Relaxed surfaces of CdPd3H (Pm-3m)

Miller indices refer to the conventional cell with roughly a = 4.0 Å. A slab's termination, or an adsorbate's site, needn't be the most stable one. Unless it was free, the lattice is the bulk crystal's, which may come from another functional.

A (111) slab (12 Cd, 12 H and 36 Pd atoms), relaxed in r2SCAN:
60
Lattice="5.7091 0 0 0 9.8885 0 0 0 28.3644" pbc="T T F"
H 0 0.022 7.559
Pd 1.412 0.826 8.344
Pd 4.297 0.826 8.344
Cd 0 3.302 8.333
Cd 2.855 8.237 8.329
Pd 0 8.261 8.348
Pd 2.855 3.322 8.445
Pd 1.459 5.739 8.428
Pd 4.25 5.739 8.428
H 0 6.628 9.065
H 2.855 1.57 9.178
Cd 0 0.003 10.675
Pd 2.855 0.006 10.677
Pd 1.424 2.479 10.7
Pd 4.285 2.479 10.7
Pd 0 4.942 10.715
Cd 2.855 4.949 10.725
Pd 1.431 7.421 10.694
Pd 4.278 7.421 10.694
H 0 3.268 11.764
H 2.855 8.267 11.77
Cd 2.855 1.649 13.007
Pd 0 1.651 13.015
Pd 1.424 4.118 13.036
Pd 4.285 4.118 13.036
Cd 0 6.592 13.013
Pd 2.855 6.599 13.033
Pd 1.432 9.062 13.01
Pd 4.277 9.062 13.01
H 0 0 14.193
H 2.855 4.944 14.171
Pd 1.431 0.826 15.328
Pd 4.278 0.826 15.328
Pd 2.855 3.293 15.349
Pd 0 8.234 15.331
Cd 0 3.295 15.357
Pd 1.422 5.771 15.354
Pd 4.287 5.771 15.354
Cd 2.855 8.241 15.352
H 2.855 1.677 16.601
H 0 6.566 16.594
Pd 2.855 0.002 17.65
Cd 0 9.884 17.639
Pd 1.431 2.465 17.665
Pd 4.278 2.465 17.665
Pd 0 4.938 17.688
Cd 2.855 4.941 17.689
Pd 1.424 7.412 17.671
Pd 4.286 7.412 17.671
H 0 3.374 19.187
H 2.855 8.205 19.299
Pd 0 1.623 19.92
Pd 1.396 9.094 19.936
Pd 4.313 9.094 19.936
Cd 2.855 1.642 20.031
Pd 1.442 4.118 20.02
Pd 4.267 4.118 20.02
Cd 0 6.596 20.036
Pd 2.855 6.572 20.017
H 2.855 4.923 20.805

A (111) slab (6 Cd, 6 H and 18 Pd atoms), relaxed in r2SCAN with the first 10 atoms held:
30
Lattice="5.7091 0 0 2.8546 4.9442 0 0 0 27.1991" pbc="T T F"
Cd 2.855 1.648 11.851
Pd 5.709 1.648 11.851
Pd 4.282 4.12 11.851
Pd 7.136 4.12 11.851
H 5.709 3.296 13.017
Cd 0 0 14.182
Pd 2.855 0 14.182
Pd 1.427 2.472 14.182
Pd 4.282 2.472 14.182
H 2.855 1.648 15.348
Cd 0 0 7.165
Pd 4.302 2.484 7.242
Pd 7.116 2.484 7.242
Pd 5.709 4.92 7.242
H 2.855 1.648 8.055
Pd 1.425 0.823 9.532
Pd 4.284 0.823 9.532
Pd 2.855 3.298 9.532
Cd 5.709 3.296 9.532
H 0 0 10.607
Pd 1.432 0.827 16.502
Pd 4.277 0.827 16.502
Pd 2.855 3.291 16.502
Cd 5.709 3.296 16.511
H 0 0 18.005
Pd 5.709 1.659 18.826
Pd 4.291 4.115 18.826
Pd 7.127 4.115 18.826
Cd 2.855 1.648 18.869
H 5.709 3.296 19.578

A (100) slab (4 Cd, 4 H and 12 Pd atoms), relaxed in r2SCAN with the first 10 atoms held:
20
Lattice="4.037 0 0 0 4.037 0 0 0 28.5094" pbc="T T F"
Cd 0 0 11.227
Pd 2.018 2.018 11.227
Pd 2.018 0 13.245
Pd 0 2.018 13.245
H 2.018 2.018 13.245
Cd 0 0 15.264
Pd 2.018 2.018 15.264
Pd 2.018 0 17.282
Pd 0 2.018 17.282
H 2.018 2.018 17.282
Cd 0 0 7.138
Pd 2.018 2.018 7.246
Pd 2.018 0 9.18
Pd 0 2.018 9.18
H 2.018 2.018 9.373
Cd 0 0 19.309
Pd 2.018 2.018 19.299
Pd 2.018 0 21.275
Pd 0 2.018 21.275
H 2.018 2.018 21.321

A (110) slab (10 Cd, 10 H and 30 Pd atoms), relaxed in r2SCAN:
50
Lattice="5.7091 0 0 0 8.0739 0 0 0 28.6528" pbc="T T F"
Pd 1.416 6.055 7.375
Pd 4.293 6.055 7.375
H 2.855 6.055 8.478
Cd 0 0.029 8.599
Pd 2.855 0.058 8.641
Cd 0 4.008 8.599
Pd 2.855 3.979 8.641
H 2.855 2.018 8.816
Pd 1.411 2.018 9.987
Pd 4.298 2.018 9.987
Pd 1.427 6.055 10.093
Pd 4.282 6.055 10.093
H 0 2.018 11.364
H 0 6.055 11.434
Pd 0 0.017 11.479
Cd 2.855 0.01 11.469
Pd 0 4.02 11.479
Cd 2.855 4.027 11.469
Pd 1.427 2.018 12.897
Pd 4.282 2.018 12.897
Pd 1.426 6.055 12.903
Pd 4.284 6.055 12.903
Cd 0 0 14.326
Pd 2.855 0 14.326
H 2.855 2.018 14.273
Cd 0 4.037 14.326
Pd 2.855 4.037 14.326
H 2.855 6.055 14.38
Pd 1.426 2.018 15.749
Pd 4.284 2.018 15.749
Pd 1.427 6.055 15.756
Pd 4.282 6.055 15.756
H 0 2.018 17.219
Cd 2.855 4.047 17.184
Pd 0 4.054 17.174
Pd 0 8.057 17.174
Cd 2.855 8.064 17.184
H 0 6.055 17.289
Pd 1.427 2.018 18.559
Pd 4.282 2.018 18.559
Pd 1.411 6.055 18.665
Pd 4.298 6.055 18.665
H 2.855 6.055 19.837
Pd 2.855 4.095 20.012
Pd 2.855 8.016 20.012
Cd 0 4.066 20.054
Cd 0 8.045 20.054
H 2.855 2.018 20.174
Pd 1.416 2.018 21.277
Pd 4.293 2.018 21.277

A (221) slab (16 Cd, 16 H and 48 Pd atoms), relaxed in r2SCAN:
80
Lattice="5.7091 0 0 0 17.1274 0 0 0 25.1452" pbc="T T F"
Cd 0 17.055 7.255
Pd 2.855 17.063 7.345
Pd 1.414 6.112 7.974
Pd 4.295 6.112 7.974
Pd 1.45 14.769 7.987
Pd 4.259 14.769 7.987
H 2.855 1.936 8.111
H 0 10.587 8.243
Pd 2.855 3.735 8.507
Cd 0 3.769 8.477
Cd 2.855 12.385 8.532
Pd 0 12.376 8.562
H 2.855 5.596 8.949
H 0 14.147 8.977
Pd 1.41 1.435 9.162
Pd 4.299 1.435 9.162
Pd 1.429 10.036 9.192
Pd 4.28 10.036 9.192
Cd 0 7.659 9.78
Pd 2.855 7.644 9.856
Pd 0 16.2 9.96
Cd 2.855 16.193 9.962
H 2.855 9.443 10.273
H 0 0.95 10.436
Pd 1.426 5.226 10.548
Pd 4.283 5.226 10.548
Pd 1.432 13.801 10.616
Pd 4.277 13.801 10.616
Pd 0 2.84 11.202
Cd 2.855 2.841 11.2
Cd 0 11.424 11.233
Pd 2.855 11.421 11.245
Pd 1.425 0.496 11.941
Pd 4.284 0.496 11.941
H 0 4.763 11.888
Pd 1.422 9.027 11.87
Pd 4.287 9.027 11.87
H 2.855 13.253 11.941
Pd 0 6.656 12.522
Cd 2.855 6.652 12.529
Cd 0 15.233 12.616
Pd 2.855 15.229 12.623
Pd 1.43 4.261 13.204
Pd 4.279 4.261 13.204
H 0 8.632 13.204
Pd 1.432 12.858 13.275
Pd 4.277 12.858 13.275
H 2.855 17.122 13.257
Cd 0 1.916 13.945
Pd 2.855 1.917 13.943
Pd 0 10.464 13.9
Cd 2.855 10.461 13.912
Pd 1.423 8.084 14.53
Pd 4.287 8.084 14.53
Pd 1.429 16.659 14.597
Pd 4.28 16.659 14.597
H 2.855 3.807 14.709
H 0 12.442 14.872
Cd 0 5.692 15.183
Pd 2.855 5.685 15.185
Pd 0 14.241 15.289
Cd 2.855 14.226 15.365
Pd 1.445 3.323 15.983
Pd 4.264 3.323 15.983
Pd 1.425 11.849 15.953
Pd 4.284 11.849 15.953
H 2.855 7.738 16.169
H 0 16.289 16.196
Pd 0 1.023 16.639
Cd 0 9.5 16.613
Pd 2.855 9.509 16.583
Cd 2.855 0.988 16.669
H 2.855 11.298 16.902
H 0 2.822 17.034
Pd 1.404 7.116 17.158
Pd 4.305 7.116 17.158
Pd 1.441 15.773 17.171
Pd 4.268 15.773 17.171
Pd 0 4.822 17.8
Cd 2.855 4.83 17.891
